Relaxed structures: Sc3As2Te

In Sc3As2Te, one Te atom in 8 was replaced by Se or Br. All runs used one cell of 48 atoms, in which the atoms and the lattice relaxed.

Sc3As2Te (P63/mmc), relaxed in r2SCAN:
{"group": "P6_3/mmc", "cell": {"a": 3.954, "c": 19.531}, "sites": [["As", "4f", "1/3", "2/3", 0.0795], ["Sc", "2a", 0, 0, 0], ["Sc", "4f", "1/3", "2/3", 0.6514], ["Te", "2b", 0, 0, 0.25]]}

Sc3As2Te (P63/mmc), relaxed in HSE06:
{"group": "P6_3/mmc", "cell": {"a": 3.944, "c": 19.46}, "sites": [["As", "4f", "1/3", "2/3", 0.0795], ["Sc", "2a", 0, 0, 0], ["Sc", "4f", "1/3", "2/3", 0.6514], ["Te", "2b", 0, 0, 0.25]]}

Se substituting for Te in Sc3As2Te (P63/mmc), 1 in 8, relaxed in r2SCAN:
{"group": "P-6m2", "cell": {"a": 7.889, "c": 19.47}, "sites": [["As", "2h", "1/3", "2/3", 0.1663], ["As", "2i", "2/3", "1/3", 0.3281], ["As", "6n", 0.1668, 0.3335, 0.3288], ["As", "6n", 0.3327, 0.1664, 0.1697], ["Sc", "2g", 0, 0, 0.2493], ["Sc", "2h", "1/3", "2/3", 0.401], ["Sc", "2i", "2/3", "1/3", 0.0983], ["Sc", "6n", 0.0029, 0.5014, 0.2485], ["Sc", "6n", 0.1621, 0.3242, 0.0957], ["Sc", "6n", 0.3339, 0.167, 0.4009], ["Se", "1a", 0, 0, 0], ["Te", "1b", 0, 0, 0.5], ["Te", "3j", 0.5008, 0.0016, 0], ["Te", "3k", 0.5001, 0.0002, 0.5]]}

Se substituting for Te in Sc3As2Te (P63/mmc), 1 in 8, relaxed in PBEsol:
{"group": "P-6m2", "cell": {"a": 7.797, "c": 19.216}, "sites": [["As", "2h", "1/3", "2/3", 0.1661], ["As", "2i", "2/3", "1/3", 0.3276], ["As", "6n", 0.1668, 0.3335, 0.3286], ["As", "6n", 0.3329, 0.1665, 0.1701], ["Sc", "2g", 0, 0, 0.2493], ["Sc", "2h", "1/3", "2/3", 0.4013], ["Sc", "2i", "2/3", "1/3", 0.0982], ["Sc", "6n", 0.0033, 0.5017, 0.2485], ["Sc", "6n", 0.1617, 0.3234, 0.0954], ["Sc", "6n", 0.3341, 0.167, 0.4011], ["Se", "1a", 0, 0, 0], ["Te", "1b", 0, 0, 0.5], ["Te", "3j", 0.5008, 0.0016, 0], ["Te", "3k", 0.5001, 0.0003, 0.5]]}

Se substituting for Te in Sc3As2Te (P63/mmc), 1 in 8, relaxed in HSE06:
{"group": "P-6m2", "cell": {"a": 7.869, "c": 19.4}, "sites": [["As", "2h", "1/3", "2/3", 0.1661], ["As", "2i", "2/3", "1/3", 0.3279], ["As", "6n", 0.1668, 0.3335, 0.3289], ["As", "6n", 0.3328, 0.1664, 0.1698], ["Sc", "2g", 0, 0, 0.2493], ["Sc", "2h", "1/3", "2/3", 0.4011], ["Sc", "2i", "2/3", "1/3", 0.0984], ["Sc", "6n", 0.0033, 0.5016, 0.2485], ["Sc", "6n", 0.162, 0.324, 0.0957], ["Sc", "6n", 0.3341, 0.167, 0.4009], ["Se", "1a", 0, 0, 0], ["Te", "1b", 0, 0, 0.5], ["Te", "3j", 0.5009, 0.0018, 0], ["Te", "3k", 0.5001, 0.0003, 0.5]]}

Br substituting for Te in Sc3As2Te (P63/mmc), 1 in 8, relaxed in r2SCAN:
{"group": "P-6m2", "cell": {"a": 7.897, "c": 19.53}, "sites": [["As", "2h", "1/3", "2/3", 0.1718], ["As", "2i", "2/3", "1/3", 0.3295], ["As", "6n", 0.1666, 0.3332, 0.3294], ["As", "6n", 0.3325, 0.1662, 0.1698], ["Br", "1a", 0, 0, 0], ["Sc", "2g", 0, 0, 0.2496], ["Sc", "2h", "1/3", "2/3", 0.4011], ["Sc", "2i", "2/3", "1/3", 0.0986], ["Sc", "6n", 0.1691, 0.3382, 0.1003], ["Sc", "6n", 0.3332, 0.1666, 0.4012], ["Sc", "6n", 0.5006, 0.0011, 0.2501], ["Te", "1b", 0, 0, 0.5], ["Te", "3j", 0.0013, 0.5007, 0], ["Te", "3k", 0.0001, 0.5, 0.5]]}

Br substituting for Te in Sc3As2Te (P63/mmc), 1 in 8, relaxed in PBEsol:
{"group": "P-6m2", "cell": {"a": 7.804, "c": 19.267}, "sites": [["As", "2h", "1/3", "2/3", 0.1714], ["As", "2i", "2/3", "1/3", 0.3291], ["As", "6n", 0.1666, 0.3332, 0.329], ["As", "6n", 0.3327, 0.1663, 0.1702], ["Br", "1a", 0, 0, 0], ["Sc", "2g", 0, 0, 0.2496], ["Sc", "2h", "1/3", "2/3", 0.4013], ["Sc", "2i", "2/3", "1/3", 0.0983], ["Sc", "6n", 0.1682, 0.3363, 0.0995], ["Sc", "6n", 0.3333, 0.1666, 0.4014], ["Sc", "6n", 0.5003, 0.0006, 0.25], ["Te", "1b", 0, 0, 0.5], ["Te", "3j", 0.0011, 0.5006, 0], ["Te", "3k", 0, 0.5, 0.5]]}

Br substituting for Te in Sc3As2Te (P63/mmc), 1 in 8, relaxed in HSE06:
{"group": "P-6m2", "cell": {"a": 7.876, "c": 19.46}, "sites": [["As", "2h", "1/3", "2/3", 0.1721], ["As", "2i", "2/3", "1/3", 0.3295], ["As", "6n", 0.1666, 0.3332, 0.3294], ["As", "6n", 0.3325, 0.1663, 0.1698], ["Br", "1a", 0, 0, 0], ["Sc", "2g", 0, 0, 0.2496], ["Sc", "2h", "1/3", "2/3", 0.4011], ["Sc", "2i", "2/3", "1/3", 0.0985], ["Sc", "6n", 0.1692, 0.3383, 0.1004], ["Sc", "6n", 0.3332, 0.1666, 0.4012], ["Sc", "6n", 0.5006, 0.0012, 0.2501], ["Te", "1b", 0, 0, 0.5], ["Te", "3j", 0.0015, 0.5008, 0], ["Te", "3k", 0.0001, 0.5, 0.5]]}
